Relaxed structures from a DFT study of an O vacancy holding one H in amorphous In-Ga-Zn oxide (In:Ga:Zn = 1:3:2)

They can include metastable forms and reference structures, such as a clean host or a free molecule. Learned potentials proposed many of the starting structures, and made any amorphous part.

A periodic cell (Ga36HIn12O95Zn24, charge -1), relaxed in HSE06:
168
Lattice="12.777 0 0 0 12.777 0 0 0 12.777" pbc="T T T"
O 7.429 0.811 0.067
O 10.269 9.053 0.061
O 2.812 7.181 0.203
O 0.554 9.435 0.243
O 0.851 12.626 0.233
O 10.369 1.174 0.353
Ga 6.867 2.564 0.383
O 8.761 11.279 0.375
Ga 2.42 5.127 0.709
O 5.202 8.342 0.692
O 3.672 0.873 0.975
O 1.53 3.133 1.011
O 3.203 10.083 1.029
Zn 1.395 10.96 1.06
In 11.815 5.677 1.228
O 9.857 6.294 1.204
O 5.823 11.332 1.278
Ga 7.406 12.223 1.284
Zn 1.741 1.006 1.524
Zn 8.335 5.092 1.451
Ga 3.53 8.367 1.534
O 6.687 6.032 1.644
Ga 6.843 7.873 1.555
O 3.846 4.683 1.741
Zn 4.307 2.732 1.783
O 1.043 5.853 1.765
In 9.794 9.957 1.903
Zn 11.223 0.694 2.07
O 6.297 2.576 2.142
O 11.517 3.76 2.1
O 11.244 11.516 2.247
In 4.061 11.841 2.262
Ga 0.46 3.294 2.519
O 8.057 8.971 2.533
O 1.985 12.021 2.738
O 0.274 1.452 2.794
O 8.704 3.913 2.909
In 5.045 5.854 3.011
O 3.334 7.399 3.047
O 8.062 12.064 2.97
O 11.201 9.06 3.256
O 10.229 1.506 3.519
O 6.024 7.802 3.49
O 3.402 2.377 3.573
Ga 7.166 3.242 3.641
Ga 10.346 3.333 3.569
O 3.771 10.265 3.689
Ga 11.764 10.741 3.832
O 5.216 12.717 3.773
In 1.502 6.371 3.855
O 1.126 4.157 3.982
O 12.147 6.484 3.983
Ga 6.695 11.784 4.16
O 6.005 4.53 4.276
Zn 4.485 8.666 4.32
Zn 9.273 0.183 4.438
Zn 0.907 0.739 4.424
Ga 7.521 8.629 4.384
Ga 2.333 11.064 4.449
Ga 2.818 3.719 4.637
Ga 10.886 7.851 4.656
O 0.583 10.5 4.667
Zn 4.15 1.126 4.852
O 3.422 5.433 4.88
Ga 11.434 4.969 4.965
O 9.23 8.878 5.043
O 10.557 11.525 5.04
O 6.607 10.177 5.088
O 7.772 2.382 5.151
O 2.464 0.026 5.346
O 10.141 6.293 5.413
O 7.635 12.526 5.61
O 1.595 7.393 5.685
O 12.51 1.303 5.872
O 7.272 7.359 5.955
Zn 6.225 5.036 6.053
Zn 0.759 9.087 6.099
O 5.179 1.973 6.249
O 4.503 8.151 6.16
Ga 10.032 10.175 6.186
O 2.388 3.067 6.329
O 11.456 8.86 6.252
O 2.698 10.443 6.273
O 12.497 4.445 6.47
Ga 6.794 1.16 6.577
Ga 0.569 2.812 6.6
Ga 8.756 3.198 6.554
H 10.285 3.232 6.629
Ga 8.809 6.49 6.619
O 7.979 4.848 6.798
In 3.192 6.511 6.761
Ga 6.953 10.966 6.851
Ga 6.031 7.817 7.219
Ga 2.404 12.102 7.172
Ga 11.912 0.324 7.357
Ga 3.839 9.542 7.425
O 8.644 10.477 7.39
Zn 3.904 2.572 7.549
O 5.218 5.86 7.497
O 7.948 2.009 7.716
O 6.217 12.44 7.724
O 5.786 9.708 7.763
O 11.08 11.398 7.817
O 0.695 12.16 7.835
O 3.196 0.769 8.094
Zn 0.248 5.173 8.138
O 9.556 7.23 8.073
Zn 11.272 8.08 8.135
O 0.713 9.207 8.072
O 0.447 2.185 8.331
O 3.163 8.105 8.337
O 10.753 1.263 8.432
O 2.09 5.772 8.49
O 3.437 11.013 8.626
Ga 12.617 10.675 8.734
Zn 4.714 12.522 8.903
O 6.572 7.555 8.998
Ga 1.447 7.664 8.959
O 12.476 6.846 9.052
Zn 8.909 1.441 9.249
Zn 1.879 1.451 9.305
O 4.258 3.434 9.278
Ga 5.889 5.829 9.302
In 9.53 10.844 9.269
Ga 11.607 2.51 9.471
O 11.243 9.552 9.648
O 12.365 4.179 9.697
Zn 8.5 7.325 9.667
Zn 6.256 9.463 9.758
O 7.503 5.213 9.865
Zn 3.084 4.926 10.027
O 8.341 9.355 10.088
O 7.118 2.305 10.39
O 9.827 2.963 10.368
In 2.625 10.201 10.364
O 0.665 11.203 10.386
O 8.826 12.578 10.406
O 4.965 0.743 10.6
Ga 5.291 2.622 10.553
O 4.651 5.899 10.611
Ga 8.178 3.798 10.711
In 11.599 5.78 10.741
O 1.577 8.407 10.663
O 4.482 9.117 10.804
O 12.39 1.595 10.937
Zn 6.863 0.127 11.033
O 9.742 6.594 11.006
O 2.315 1.748 11.11
O 6.493 10.967 11.176
O 11.15 11.685 11.543
Ga 12.748 12.635 11.455
In 11.819 9.68 11.647
O 2.012 4.83 11.68
Zn 4.466 7.394 11.712
O 3.386 11.612 11.665
In 0.771 3.158 11.807
Ga 3.541 0.634 11.904
Zn 8.037 9.866 11.928
Ga 9.666 12.611 12.137
O 11.725 4.27 12.308
O 12.364 6.969 12.288
O 5.244 2.921 12.362
Ga 1.191 7.815 12.379
In 4.936 10.357 12.44
Zn 10.297 2.953 12.452
O 8.294 3.708 12.633
Ga 9.449 7.416 12.602
O 7.734 8.084 12.667

A periodic cell (Ga36HIn12O95Zn24, charge +1), relaxed in r2SCAN:
168
Lattice="12.777 0 0 0 12.777 0 0 0 12.777" pbc="T T T"
O 7.521 0.834 0.001
O 10.207 9.04 0.078
O 10.495 1.19 0.241
Ga 6.852 2.563 0.332
O 0.513 9.495 0.289
O 8.759 11.306 0.349
O 0.709 12.671 0.29
O 2.773 7.227 0.371
Ga 2.45 5.233 0.772
O 5.173 8.435 0.76
O 3.607 0.939 0.977
O 3.14 10.208 1.022
O 1.493 3.116 1.122
Zn 1.301 11.029 1.136
O 9.795 6.309 1.294
O 5.778 11.452 1.267
Ga 7.403 12.258 1.257
Zn 1.651 1.108 1.482
Zn 8.29 5.085 1.486
In 11.782 5.847 1.497
Ga 6.815 7.879 1.589
Ga 3.517 8.53 1.635
O 6.649 6.026 1.663
Zn 4.204 2.739 1.803
O 3.828 4.69 1.824
In 9.75 10.025 1.908
Zn 11.318 0.674 1.967
O 6.173 2.504 2.045
O 1.037 5.574 1.987
O 11.297 11.526 2.241
In 4.003 11.952 2.268
O 8.065 8.942 2.553
Ga 0.489 3.46 2.671
O 0.184 1.599 2.809
O 1.899 12.124 2.831
O 8.595 3.779 2.853
O 8.044 11.936 2.947
O 11.463 4.139 3.138
In 5.034 5.901 3.085
O 3.343 7.505 3.115
O 11.163 9.111 3.228
O 10.145 1.309 3.378
Ga 6.979 3.171 3.544
O 6.025 7.806 3.522
O 3.347 2.359 3.64
O 3.748 10.286 3.642
Ga 9.982 3.036 3.836
Ga 11.81 10.754 3.831
O 5.203 12.741 3.806
In 1.661 6.477 3.928
O 12.283 6.728 3.854
Ga 6.649 11.729 4.146
Zn 1.025 0.73 4.291
O 1.079 4.144 4.3
O 5.941 4.479 4.306
Ga 7.549 8.614 4.4
Zn 4.608 8.81 4.402
Zn 9.262 12.771 4.391
Ga 2.339 11.048 4.51
Ga 10.856 7.961 4.646
Ga 2.908 3.764 4.688
Ga 11.691 5.201 4.713
O 0.613 10.388 4.655
Zn 4.167 1.128 4.94
O 3.477 5.495 4.858
O 7.562 2.205 4.973
O 9.238 8.942 5.082
O 6.527 10.116 5.088
O 10.667 11.552 5.128
O 10.192 6.247 5.183
O 2.495 0.015 5.413
O 7.635 12.419 5.602
O 12.63 1.274 5.843
O 1.553 7.271 5.857
O 7.344 7.302 5.946
Ga 8.875 3.095 6.074
Zn 6.301 4.946 6.089
Zn 0.787 9.037 6.149
O 4.533 8.141 6.193
O 11.474 8.816 6.272
Ga 10.084 10.186 6.28
O 2.654 10.396 6.313
O 5.17 1.959 6.358
O 2.472 3.204 6.407
O 12.181 4.329 6.37
Ga 6.829 1.146 6.536
Ga 0.684 2.79 6.48
Ga 8.906 6.396 6.528
O 8.138 4.717 6.633
H 11.332 3.974 6.691
In 3.264 6.482 6.849
Ga 6.957 10.971 6.872
Ga 11.847 0.209 7.204
Ga 6.101 7.806 7.213
Ga 2.374 12.109 7.235
O 8.256 1.948 7.417
O 8.63 10.429 7.428
O 5.291 5.831 7.493
Ga 3.859 9.535 7.457
Zn 3.907 2.594 7.653
O 5.801 9.714 7.786
O 11.05 11.344 7.818
O 6.257 12.483 7.76
O 0.642 12.175 7.877
O 9.654 7.077 8.023
O 0.654 9.11 8.122
O 3.062 0.839 8.198
Zn 11.373 7.947 8.174
O 10.878 1.373 8.271
O 0.542 2.751 8.321
O 3.167 8.108 8.389
Zn 0.574 4.797 8.611
O 2.23 5.723 8.629
O 3.435 11.047 8.619
Ga 12.598 10.624 8.762
Zn 4.688 12.578 8.866
O 6.598 7.547 8.998
Ga 1.469 7.588 9.023
Zn 8.946 1.449 9.106
O 12.543 6.64 9.134
O 4.399 3.575 9.265
Ga 5.896 5.82 9.333
In 9.504 10.789 9.321
Zn 1.72 1.541 9.399
Ga 11.618 2.496 9.519
Zn 8.552 7.25 9.614
O 11.229 9.473 9.649
O 7.568 5.227 9.8
Zn 6.271 9.429 9.781
O 8.351 9.263 10.122
O 7.213 2.3 10.204
O 12.422 4.078 10.191
Zn 3.201 4.897 10.235
O 8.836 12.624 10.32
O 9.9 2.934 10.358
In 2.629 10.21 10.383
O 0.646 11.121 10.418
Ga 5.393 2.63 10.462
O 5.018 0.769 10.554
Ga 8.231 3.798 10.642
O 12.651 1.462 10.703
O 4.734 5.958 10.722
O 1.571 8.388 10.71
O 4.474 9.142 10.846
Zn 6.894 0.112 10.939
In 11.64 5.806 10.961
O 2.426 1.971 11.138
O 9.75 6.562 11.062
O 6.532 10.965 11.165
O 11.081 11.665 11.472
Ga 12.713 12.559 11.451
O 3.369 11.722 11.627
In 11.771 9.658 11.667
O 2.005 4.905 11.781
Zn 4.548 7.446 11.829
Ga 3.587 0.752 11.875
In 0.76 3.183 11.918
Zn 8.036 9.835 11.949
Ga 9.623 12.662 12.089
O 5.275 2.922 12.258
Ga 1.209 7.896 12.444
In 4.92 10.461 12.429
Zn 10.213 3.005 12.515
O 12.404 6.974 12.503
O 8.286 3.717 12.584
Ga 9.379 7.399 12.647
O 7.663 8.057 12.677
O 11.691 4.228 12.768

A periodic cell (Ga36HIn12O95Zn24, charge +1), relaxed in HSE06:
168
Lattice="12.777 0 0 0 12.777 0 0 0 12.777" pbc="T T T"
O 7.488 0.829 0.014
O 10.236 9.037 0.084
O 10.446 1.184 0.274
Ga 6.837 2.562 0.34
O 2.792 7.239 0.316
O 0.518 9.485 0.267
O 0.722 12.654 0.306
O 8.757 11.301 0.351
O 5.194 8.432 0.737
Ga 2.452 5.259 0.763
O 3.606 0.933 0.992
O 3.156 10.189 1.03
Zn 1.323 11.011 1.127
O 1.429 3.115 1.154
O 9.833 6.297 1.274
O 5.766 11.447 1.255
Ga 7.393 12.245 1.253
Zn 1.651 1.09 1.505
Zn 8.311 5.09 1.492
In 11.814 5.822 1.451
Ga 6.829 7.885 1.577
Ga 3.539 8.505 1.598
O 6.668 6.039 1.657
Zn 4.2 2.744 1.818
O 3.827 4.702 1.805
O 1.058 5.699 1.935
In 9.757 10.001 1.899
Zn 11.273 0.65 1.989
O 6.171 2.543 2.055
O 11.266 11.501 2.254
In 4.003 11.929 2.268
O 8.069 8.952 2.55
Ga 0.443 3.389 2.699
O 0.172 1.548 2.846
O 1.919 12.108 2.829
O 8.597 3.79 2.867
O 8.014 11.953 2.945
In 5.047 5.898 3.05
O 11.465 4.121 3.135
O 3.371 7.489 3.079
O 11.146 9.086 3.235
O 10.141 1.314 3.413
O 6.035 7.803 3.511
O 3.335 2.387 3.644
Ga 6.978 3.2 3.556
O 3.748 10.282 3.66
Ga 11.788 10.722 3.835
O 5.183 12.724 3.8
Ga 9.969 3.041 3.857
In 1.675 6.494 3.896
O 12.306 6.721 3.869
Ga 6.636 11.732 4.146
O 1.066 4.208 4.239
Zn 0.985 0.677 4.33
O 5.959 4.53 4.299
Ga 7.546 8.604 4.389
Zn 4.6 8.785 4.383
Zn 9.249 12.756 4.386
Ga 2.341 11.045 4.511
Ga 10.882 7.918 4.642
Ga 2.867 3.783 4.682
Ga 11.756 5.177 4.704
O 0.603 10.419 4.655
Zn 4.147 1.128 4.916
O 3.46 5.496 4.865
O 7.547 2.239 4.988
O 9.231 8.841 5.103
O 6.56 10.118 5.085
O 10.611 11.49 5.099
O 10.247 6.208 5.21
O 2.48 0.005 5.42
O 7.611 12.432 5.597
O 1.585 7.305 5.813
O 12.612 1.247 5.892
O 7.326 7.263 5.949
Ga 8.857 3.112 6.094
Zn 6.355 5.072 6.057
Zn 0.788 9.048 6.142
O 4.54 8.154 6.189
Ga 10.059 10.137 6.25
O 5.158 1.912 6.349
O 11.475 8.816 6.254
O 2.646 10.402 6.319
O 2.438 3.177 6.382
O 12.197 4.269 6.365
Ga 6.828 1.15 6.539
Ga 0.678 2.735 6.549
Ga 8.939 6.413 6.522
H 11.333 3.908 6.626
O 8.162 4.741 6.656
In 3.263 6.503 6.832
Ga 6.964 10.98 6.865
Ga 6.1 7.822 7.212
Ga 2.368 12.103 7.241
Ga 11.849 0.217 7.276
O 8.257 1.944 7.419
Ga 3.857 9.54 7.45
O 8.639 10.433 7.412
O 5.288 5.86 7.499
Zn 3.907 2.585 7.621
O 5.8 9.723 7.774
O 11.055 11.358 7.833
O 6.277 12.478 7.773
O 0.648 12.176 7.904
O 9.661 7.122 8.011
O 0.628 9.111 8.119
O 3.072 0.826 8.187
Zn 11.39 7.969 8.171
O 10.887 1.396 8.314
O 0.568 2.731 8.375
O 3.155 8.111 8.36
Zn 0.568 4.808 8.609
O 2.224 5.732 8.605
O 3.433 11.041 8.621
Ga 12.6 10.631 8.779
Zn 4.695 12.576 8.858
Ga 1.47 7.6 9.012
O 6.614 7.572 8.992
Zn 8.937 1.47 9.124
O 12.549 6.652 9.128
O 4.348 3.517 9.271
Ga 5.917 5.854 9.322
In 9.508 10.801 9.299
Zn 1.782 1.562 9.415
Ga 11.611 2.506 9.57
Zn 8.567 7.28 9.606
O 11.233 9.503 9.669
O 7.566 5.237 9.81
Zn 6.273 9.451 9.77
O 8.362 9.296 10.111
O 7.201 2.314 10.202
O 12.409 4.101 10.181
Zn 3.207 4.899 10.211
O 8.846 12.617 10.328
O 9.88 2.952 10.376
In 2.631 10.229 10.387
O 0.655 11.144 10.426
Ga 5.381 2.614 10.461
O 5.013 0.755 10.562
Ga 8.209 3.808 10.658
O 4.738 5.96 10.69
O 1.594 8.402 10.691
O 12.598 1.503 10.796
O 4.471 9.159 10.835
In 11.632 5.822 10.932
Zn 6.895 0.106 10.957
O 9.761 6.583 11.055
O 2.393 1.923 11.179
O 6.526 10.959 11.173
O 11.103 11.683 11.497
Ga 12.729 12.578 11.47
O 3.374 11.711 11.645
In 11.771 9.69 11.675
O 2.027 4.867 11.785
Zn 4.527 7.454 11.788
Ga 3.595 0.74 11.897
In 0.75 3.19 11.939
Zn 8.037 9.839 11.941
Ga 9.63 12.649 12.095
O 5.27 2.909 12.252
Ga 1.21 7.895 12.415
In 4.92 10.453 12.426
Zn 10.202 2.994 12.511
O 12.419 6.959 12.461
O 8.267 3.713 12.591
Ga 9.407 7.402 12.646
O 7.699 8.066 12.684
O 11.688 4.22 12.753

A periodic cell (Ga36HIn12O95Zn24, charge +1), relaxed in r2SCAN:
168
Lattice="12.777 0 0 0 12.777 0 0 0 12.777" pbc="T T T"
O 10.218 9.053 0.079
O 10.332 1.186 0.331
Ga 6.814 2.578 0.32
O 2.773 7.18 0.292
O 0.535 9.493 0.256
O 0.599 12.638 0.32
O 8.745 11.296 0.356
O 5.175 8.348 0.741
Ga 2.358 5.124 0.776
O 3.568 0.939 1.004
O 1.391 3.24 1.083
O 3.157 10.133 1.123
Zn 1.38 11.025 1.087
O 9.808 6.298 1.304
O 5.775 11.456 1.285
Ga 7.407 12.259 1.274
Zn 1.617 1.139 1.389
In 11.775 5.773 1.391
Zn 8.3 5.07 1.465
Ga 6.816 7.834 1.609
Ga 3.508 8.406 1.591
O 6.649 5.981 1.696
Zn 4.214 2.748 1.829
O 3.776 4.681 1.846
O 0.998 5.795 1.913
In 9.797 9.996 1.945
Zn 11.327 0.688 1.964
O 6.183 2.484 2.047
In 4.042 11.981 2.332
O 11.214 11.562 2.358
O 8.093 8.936 2.538
Ga 0.447 3.442 2.698
O 0.233 1.594 2.754
O 8.632 3.744 2.804
O 1.943 12.112 2.84
O 8.079 11.976 2.96
In 5.045 5.865 3.137
O 3.365 7.495 3.138
O 11.502 4.204 3.19
O 11.262 9.118 3.266
O 10.249 1.361 3.438
Ga 7.03 3.156 3.522
O 6.062 7.814 3.524
O 3.333 2.328 3.672
O 3.881 10.361 3.734
O 5.294 0.064 3.83
Ga 10.041 3.103 3.823
In 1.655 6.485 3.949
Ga 11.887 10.768 3.865
O 12.325 6.74 4.105
Zn 1.239 0.819 4.231
O 1.164 4.257 4.17
Ga 6.69 11.759 4.161
O 5.964 4.411 4.299
Zn 9.323 0.043 4.371
Ga 7.614 8.679 4.379
Zn 4.594 8.761 4.388
Ga 2.405 11.058 4.529
Ga 2.887 3.773 4.688
Ga 10.907 7.971 4.708
O 0.676 10.402 4.693
Ga 11.738 5.193 4.936
O 3.534 5.477 4.878
Zn 4.266 1.204 4.996
O 7.664 2.233 4.985
O 9.327 9.143 5.003
O 6.593 10.164 5.116
O 10.17 6.267 5.251
O 10.871 11.713 5.301
O 2.643 0.021 5.402
O 7.728 12.458 5.604
O 12.738 1.291 5.693
O 1.69 7.342 5.867
O 7.456 7.455 5.921
Ga 8.975 3.22 6.041
Zn 6.103 4.431 6.201
O 4.621 8.128 6.225
Zn 0.855 9.056 6.189
O 11.488 8.855 6.347
Ga 10.124 10.236 6.341
O 2.731 10.393 6.321
O 5.361 2.238 6.359
O 2.439 3.165 6.385
Ga 6.969 1.222 6.517
O 12.364 4.357 6.495
Ga 8.842 6.345 6.547
Ga 0.626 2.764 6.59
O 8.026 4.689 6.652
Ga 11.889 0.004 6.791
In 3.331 6.45 6.874
Ga 7.016 11.074 6.875
Ga 6.255 8.094 7.109
Ga 2.418 12.107 7.211
O 8.5 1.914 7.415
Ga 3.867 9.519 7.49
O 8.634 10.438 7.461
Zn 3.921 2.667 7.565
O 5.094 5.357 7.575
O 0.628 12.043 7.614
H 10.046 1.492 7.65
O 6.333 12.62 7.746
O 5.827 9.86 7.788
O 11.019 11.354 7.873
O 10.981 1.347 7.958
O 9.565 7.069 8.042
O 3.217 0.807 8.084
O 0.78 9.209 8.149
Zn 0.241 5.084 8.203
Zn 11.239 8.006 8.188
O 0.583 2.374 8.391
O 3.223 8.071 8.416
O 2.056 5.755 8.548
Ga 12.604 10.668 8.731
O 3.471 11.044 8.657
Zn 4.742 12.572 8.848
O 6.476 7.578 8.852
Ga 1.458 7.627 8.986
O 12.462 6.794 9.096
Ga 5.828 5.868 9.225
Zn 8.526 1.567 9.322
Zn 2.123 1.787 9.357
Ga 11.663 2.466 9.362
O 3.85 3.235 9.434
In 9.499 10.805 9.366
Zn 8.497 7.255 9.644
O 11.231 9.49 9.655
O 7.516 5.415 9.822
Zn 6.215 9.406 9.806
O 12.339 4.148 9.868
O 6.998 2.592 10.084
Zn 3.006 4.963 10.105
O 8.309 9.252 10.121
O 9.758 2.938 10.237
In 2.604 10.201 10.374
O 0.652 11.244 10.357
O 8.713 12.65 10.357
Ga 5.202 2.641 10.531
O 4.979 0.732 10.614
Ga 8.165 3.968 10.635
O 4.645 5.866 10.611
O 1.554 8.392 10.699
In 11.615 5.804 10.845
O 12.238 1.588 10.906
O 4.449 9.091 10.854
O 9.718 6.527 11.071
Zn 6.768 12.745 11.081
O 6.484 10.861 11.235
O 2.147 1.652 11.251
O 11.055 11.69 11.411
Ga 12.708 12.651 11.409
O 1.928 4.855 11.743
Zn 4.436 7.356 11.748
In 11.784 9.686 11.659
O 3.336 11.614 11.732
In 0.642 3.186 11.826
Ga 3.527 0.636 11.923
Zn 8.043 9.788 11.983
Ga 9.609 12.643 12.094
O 5.191 2.93 12.319
Zn 10.193 2.917 12.329
O 12.352 6.973 12.41
Ga 1.179 7.856 12.426
O 8.237 3.726 12.54
In 4.89 10.34 12.514
O 11.617 4.226 12.597
Ga 9.415 7.39 12.652
O 7.687 8.017 12.706
O 7.428 0.83 12.766

A periodic cell (Ga36HIn12O95Zn24, charge +1), relaxed in HSE06:
168
Lattice="12.777 0 0 0 12.777 0 0 0 12.777" pbc="T T T"
O 7.417 0.819 0.004
O 10.247 9.043 0.099
O 0.53 9.486 0.228
O 10.326 1.176 0.325
Ga 6.811 2.569 0.325
O 2.767 7.181 0.277
O 0.617 12.63 0.315
O 8.747 11.286 0.359
O 5.182 8.346 0.736
Ga 2.346 5.117 0.783
O 3.568 0.929 1.005
O 1.368 3.241 1.097
O 3.162 10.113 1.123
Zn 1.396 11.011 1.063
In 11.792 5.74 1.342
O 9.836 6.278 1.279
O 5.763 11.448 1.274
Ga 7.4 12.238 1.272
Zn 1.62 1.116 1.416
Zn 8.306 5.077 1.464
Ga 6.819 7.841 1.615
Ga 3.514 8.386 1.575
O 6.656 5.993 1.705
Zn 4.218 2.749 1.84
O 3.777 4.689 1.834
O 0.991 5.815 1.906
In 9.807 9.971 1.949
Zn 11.297 0.682 1.977
O 6.188 2.509 2.052
In 4.041 11.96 2.33
O 11.179 11.554 2.387
O 8.098 8.943 2.545
Ga 0.438 3.426 2.714
O 0.229 1.584 2.768
O 8.632 3.756 2.807
O 1.954 12.109 2.831
O 8.056 11.989 2.961
In 5.044 5.866 3.121
O 3.37 7.474 3.119
O 11.507 4.201 3.199
O 11.262 9.112 3.279
O 10.236 1.373 3.446
Ga 7.032 3.179 3.526
O 6.065 7.821 3.522
O 3.343 2.351 3.675
O 3.866 10.349 3.733
O 5.272 0.042 3.823
Ga 10.034 3.113 3.827
In 1.659 6.484 3.95
Ga 11.872 10.761 3.882
O 1.169 4.268 4.156
O 12.347 6.744 4.154
Ga 6.682 11.77 4.166
Zn 1.209 0.798 4.252
O 5.973 4.442 4.294
Zn 9.318 0.037 4.362
Zn 4.583 8.747 4.381
Ga 7.613 8.688 4.382
Ga 2.404 11.06 4.527
Ga 2.878 3.779 4.694
Ga 10.916 7.966 4.719
O 0.672 10.421 4.692
Ga 11.74 5.191 4.938
O 3.528 5.476 4.885
Zn 4.256 1.201 4.98
O 7.653 2.266 4.996
O 9.328 9.134 5.007
O 6.606 10.179 5.12
O 10.174 6.269 5.252
O 10.862 11.708 5.312
O 2.629 0.016 5.399
O 7.712 12.479 5.599
O 12.722 1.285 5.715
O 1.728 7.368 5.844
O 7.458 7.467 5.926
Ga 8.968 3.234 6.049
Zn 6.121 4.487 6.192
O 4.629 8.14 6.229
Zn 0.86 9.062 6.185
O 11.483 8.864 6.347
Ga 10.118 10.232 6.337
O 2.733 10.402 6.322
O 5.348 2.212 6.354
O 2.424 3.145 6.375
Ga 6.967 1.235 6.52
O 12.371 4.353 6.491
Ga 8.85 6.364 6.544
Ga 0.616 2.757 6.602
O 8.038 4.711 6.662
Ga 11.879 12.775 6.809
In 3.336 6.468 6.87
Ga 7.016 11.088 6.873
Ga 6.257 8.106 7.11
Ga 2.407 12.104 7.207
O 8.504 1.92 7.412
Ga 3.868 9.526 7.484
O 8.637 10.462 7.455
Zn 3.912 2.65 7.552
O 5.099 5.386 7.57
O 0.622 12.038 7.614
H 10.052 1.514 7.654
O 6.338 12.623 7.749
O 5.829 9.867 7.785
O 11.019 11.355 7.885
O 10.974 1.351 7.974
O 9.57 7.089 8.034
O 3.208 0.793 8.082
O 0.756 9.202 8.147
Zn 0.246 5.089 8.202
Zn 11.252 8.017 8.194
O 0.583 2.377 8.401
O 3.216 8.08 8.398
O 2.062 5.766 8.54
Ga 12.605 10.671 8.739
O 3.465 11.037 8.657
O 6.488 7.582 8.848
Zn 4.738 12.57 8.84
Ga 1.462 7.633 8.98
O 12.47 6.797 9.096
Ga 5.836 5.878 9.221
Zn 8.531 1.56 9.324
Zn 2.126 1.777 9.36
Ga 11.671 2.467 9.37
O 3.858 3.219 9.427
In 9.496 10.804 9.355
Zn 8.505 7.254 9.639
O 11.23 9.509 9.671
O 7.511 5.408 9.834
Zn 6.214 9.411 9.803
O 12.315 4.156 9.851
O 6.991 2.578 10.076
Zn 3.014 4.952 10.099
O 8.314 9.268 10.121
O 9.745 2.935 10.241
O 0.662 11.259 10.349
In 2.608 10.209 10.372
O 8.722 12.633 10.363
Ga 5.199 2.618 10.529
O 4.972 0.715 10.62
Ga 8.146 3.952 10.635
O 4.645 5.873 10.593
O 1.58 8.397 10.687
In 11.613 5.806 10.825
O 12.251 1.596 10.913
O 4.447 9.098 10.854
O 9.739 6.553 11.065
Zn 6.768 12.734 11.099
O 6.475 10.852 11.247
O 2.149 1.643 11.255
O 11.074 11.699 11.43
Ga 12.721 12.657 11.413
O 1.94 4.822 11.749
Zn 4.42 7.357 11.733
In 11.772 9.708 11.664
O 3.332 11.602 11.74
In 0.649 3.176 11.841
Ga 3.52 0.624 11.931
Zn 8.031 9.786 11.982
Ga 9.613 12.627 12.099
O 5.202 2.918 12.309
Zn 10.187 2.905 12.312
O 12.376 6.941 12.386
Ga 1.178 7.855 12.402
O 8.226 3.714 12.535
In 4.882 10.331 12.514
O 11.624 4.208 12.578
Ga 9.433 7.393 12.652
O 7.712 8.022 12.725
